Relaxed point defects in Ga2ZnGeN4 (Pmn21)

Each is one defect in a periodic cell, named by the atoms that it adds and removes. Nearby atoms may have rearranged, and its site needn't be the most stable one. Unless it was free, the lattice is the bulk crystal's, which may come from another functional.

One Zn vacancy (Ga16Ge8N32Zn7, charge -2), relaxed in r2SCAN:
63
Lattice="6.3951 5.4794 -5.1858 6.3951 -5.4794 -5.1858 -6.3951 5.4794 -5.1858" pbc="T T T"
N 6.397 3.738 -13.675
N 4.629 6.338 -13.636
Ga 4.801 4.594 -12.966
Ge 3.221 7.264 -12.97
N 3.195 1.728 -11.084
N 9.598 1.728 -11.085
N 3.193 7.208 -11.087
N 1.518 4.568 -11.027
N 4.884 4.564 -11.012
N 6.397 1.896 -10.925
Ga 4.798 0.915 -10.361
Ga 7.996 0.916 -10.361
Zn 3.197 3.639 -10.371
Ge 6.398 3.682 -10.369
Ga 1.603 6.386 -10.356
Ga 4.83 6.419 -10.4
Ge 0.002 9.159 -10.361
Ga 1.58 0.931 -10.322
Ga 11.213 0.931 -10.323
Ge 0.002 3.68 -10.34
N 6.398 -1.709 -8.489
N 6.397 3.755 -8.494
N 0.002 3.88 -8.538
N 1.77 0.86 -8.45
N 4.737 0.928 -8.415
N 8.057 0.929 -8.416
N -1.698 6.391 -8.412
N 1.702 6.392 -8.411
N 4.706 6.381 -8.425
N 3.203 -1.902 -8.329
N 9.591 -1.903 -8.329
N 3.204 3.582 -8.329
Ga 1.597 -0.885 -7.781
Ga 4.793 -0.908 -7.782
Ga 8.001 -0.907 -7.782
Ge 3.178 1.786 -7.784
Zn 6.397 1.847 -7.766
Ga -1.578 4.529 -7.779
Ga 1.582 4.529 -7.779
Ga 4.789 4.564 -7.774
Ge -3.205 7.277 -7.769
Zn 0.001 7.307 -7.784
Ge 3.208 7.278 -7.77
N 3.206 1.729 -5.901
N 6.397 -3.578 -5.756
N 1.515 -0.915 -5.827
N 4.881 -0.911 -5.842
N -4.888 4.57 -5.831
N -1.509 4.571 -5.826
N 1.513 4.571 -5.826
N 4.892 4.57 -5.831
N 6.397 1.89 -5.723
N 0.002 1.894 -5.647
Zn 3.202 -1.841 -5.186
Ga 1.569 0.94 -5.214
Ga 4.795 0.906 -5.17
Zn -3.198 3.639 -5.185
Zn 3.201 3.639 -5.185
Ge 0.002 3.65 -5.192
N 1.692 0.901 -3.239
N 3.195 -1.898 -3.143
Ga 1.61 -0.916 -2.589
Zn 0.002 1.849 -2.609
